Relaxed structures from a DFT study of rock-salt MgO with 4 Be for Mg in 16 formula units; one quasi-random cell, (001) film clamped to the lattice of NbN

They can include metastable forms, forms that only their symmetry keeps from distorting, and reference structures, such as a clean host or a free molecule. Many lattices were held, and may come from another functional. Learned potentials proposed many of the starting structures, and made any amorphous part.

A crystal, started in the rock salt structure (4 Be, 12 Mg and 16 O atoms), loosely relaxed in PBEsol while clamped as a (001) film:
32
Lattice="4.4787 4.3671 3.9617 4.3784 4.4783 -4.1695 -4.3696 4.3691 -4.0718" pbc="T T T"
Be 0.439 8.287 -7.638
O -2.108 6.68 -6.184
O 2.287 8.859 -4.541
Mg 0.203 8.755 -4.403
O -0.176 6.594 -4.35
O 2.033 4.593 -4.151
Mg 2.376 6.65 -4.173
Mg 4.449 9.007 -4.178
O 4.472 11.193 -4.225
O 4.284 4.622 -2.304
O 0.239 8.733 -2.343
Mg 2.275 4.456 -2.187
Mg -0.101 6.605 -2.21
Mg 4.56 6.654 -2.249
O 2.108 6.802 -2.161
O 4.447 9.063 -2.191
O -0.118 4.487 -2.138
O -1.863 2.329 -2.049
Be 3.865 10.501 -1.895
Be -1.584 3.9 -1.765
Be 1.62 8.286 -1.733
O 4.511 6.66 -0.206
Mg 6.683 6.689 -0.231
O 1.977 8.633 -0.217
Mg 4.5 8.777 -0.194
O 0.084 2.463 -0.059
O 2.233 4.537 -0.136
Mg 2.386 6.548 -0.093
Mg 2.104 2.341 -0.037
O 2.253 2.471 1.935
Mg 4.666 6.413 1.89
Mg 2.307 4.508 1.97

A crystal, started in the rock salt structure (4 Be, 12 Mg and 16 O atoms), loosely relaxed in PBEsol while clamped as a (001) film:
32
Lattice="4.4255 4.4178 3.8298 4.4316 4.4276 -4.0375 -4.3163 4.3184 -3.9398" pbc="T T T"
Be 1.912 9.192 -6.236
O 2.219 8.801 -4.597
O 0.187 6.553 -4.275
Mg 0.198 8.691 -4.318
Mg 2.34 6.85 -4.09
O 4.393 6.916 -4.086
Mg 4.379 8.87 -4.101
Mg 2.239 10.736 -3.977
Be 4.152 12.576 -3.897
O -2.038 4.31 -3.781
O 4.531 10.921 -3.74
O 4.519 4.647 -2.397
Mg 4.405 6.75 -2.169
Mg 2.303 4.613 -2.071
O -2.047 6.427 -2.106
Mg 0.143 6.484 -2.082
O 2.244 6.63 -2.081
O 4.775 8.834 -2.098
Be 5.035 10.455 -2.095
O 6.707 10.677 -2.14
Mg -0.057 2.272 -1.96
O 0.31 4.469 -2.036
O 1.969 10.324 -2.046
O 0.142 8.455 -1.559
Be 1.621 8.964 -1.357
Mg 2.277 2.299 -0.158
Mg 4.465 8.754 -0.152
O 2.512 4.32 -0.13
O 4.421 6.576 -0.145
O 6.829 8.421 -0.064
Mg 2.303 6.617 -0.044
Mg 2.401 4.23 1.958

A crystal, started in the rock salt structure (4 Be, 12 Mg and 16 O atoms), relaxed in PBEsol while clamped as a (001) film:
32
Lattice="4.4265 4.4358 3.842 4.4305 4.4095 -4.0497 -4.3174 4.3003 -3.9521" pbc="T T T"
Be 1.905 9.18 -6.193
O 2.249 8.807 -4.579
O 0.179 6.51 -4.312
Mg 0.176 8.691 -4.178
Mg 2.353 6.855 -4.102
O 4.414 6.892 -4.103
Mg 4.43 8.868 -4.123
Mg 2.232 10.758 -4.019
O -2.167 4.317 -3.858
O 4.592 10.94 -3.776
Be 4.19 12.492 -3.627
O 4.537 4.633 -2.277
Mg 4.39 6.745 -2.168
O 0.271 4.475 -2.089
Mg 2.26 4.595 -2.079
O -2.052 6.424 -2.107
Mg 0.154 6.508 -2.146
O 2.256 6.597 -2.104
O 0.199 8.528 -2.059
O 4.794 8.834 -2.101
O 2.002 10.429 -2.073
Be 5.066 10.445 -2.052
O 6.716 10.699 -2.141
Mg -0.065 2.287 -1.989
Be 1.586 9.025 -1.491
O 4.406 6.651 -0.154
Mg 4.326 8.795 -0.183
Mg 2.197 2.321 -0.144
O 2.425 4.348 -0.139
Mg 2.287 6.621 -0.062
O 6.992 8.443 -0.068
Mg 2.443 4.263 1.965

A crystal, started in the rock salt structure (4 Be, 12 Mg and 16 O atoms), relaxed in r2SCAN+rVV10 while clamped as a (001) film:
32
Lattice="4.4579 4.4554 3.7907 4.452 4.4372 -4.0082 -4.3449 4.3242 -3.9047" pbc="T T T"
Be 1.902 9.241 -6.147
O 2.249 8.863 -4.538
O 0.174 6.555 -4.268
Mg 2.369 6.934 -4.062
O 4.426 6.961 -4.065
Mg 0.17 8.734 -4.142
Mg 4.445 8.927 -4.082
Mg 2.221 10.808 -3.988
O -2.17 4.331 -3.81
O 4.637 10.994 -3.746
Be 4.195 12.523 -3.568
O 4.561 4.669 -2.27
Mg 4.416 6.778 -2.154
O 0.281 4.518 -2.068
Mg 2.259 4.645 -2.069
O -2.07 6.462 -2.092
Mg 0.166 6.549 -2.12
O 2.272 6.625 -2.092
O 4.838 8.882 -2.079
O 1.994 10.471 -2.053
O 6.766 10.736 -2.116
Mg -0.066 2.292 -1.966
O 0.206 8.567 -2.036
Be 5.117 10.482 -2.025
Be 1.576 9.083 -1.464
Mg 2.233 2.358 -0.158
O 4.426 6.689 -0.16
Mg 4.33 8.837 -0.186
O 2.458 4.366 -0.149
Mg 2.309 6.658 -0.065
O 7.041 8.44 -0.064
Mg 2.469 4.277 1.945

A crystal, started in the rock salt structure (4 Be, 12 Mg and 16 O atoms), relaxed in LDA while clamped as a (001) film:
32
Lattice="4.3975 4.4065 3.7914 4.4024 4.3893 -3.9849 -4.297 4.2886 -3.8946" pbc="T T T"
Be 1.882 9.144 -6.11
O 2.225 8.77 -4.509
O 0.168 6.49 -4.244
Mg 0.168 8.654 -4.112
Mg 4.388 8.83 -4.054
Mg 2.334 6.842 -4.036
O 4.382 6.872 -4.037
Mg 2.205 10.707 -3.958
O -2.152 4.296 -3.791
O 4.562 10.887 -3.712
Be 4.151 12.427 -3.571
O 4.505 4.618 -2.246
O 0.273 4.463 -2.053
O -2.049 6.399 -2.076
Mg 0.147 6.48 -2.105
O 2.238 6.57 -2.068
Mg 4.365 6.711 -2.129
O 4.764 8.79 -2.061
O 6.672 10.635 -2.094
Mg -0.065 2.27 -1.958
Mg 2.245 4.588 -2.049
O 0.188 8.485 -2.01
O 1.975 10.368 -2.036
Be 5.032 10.39 -2.013
Be 1.568 8.978 -1.455
Mg 4.288 8.748 -0.169
Mg 2.194 2.321 -0.146
O 2.417 4.326 -0.132
Mg 2.272 6.587 -0.054
O 4.374 6.614 -0.145
O 6.943 8.377 -0.056
Mg 2.424 4.237 1.941
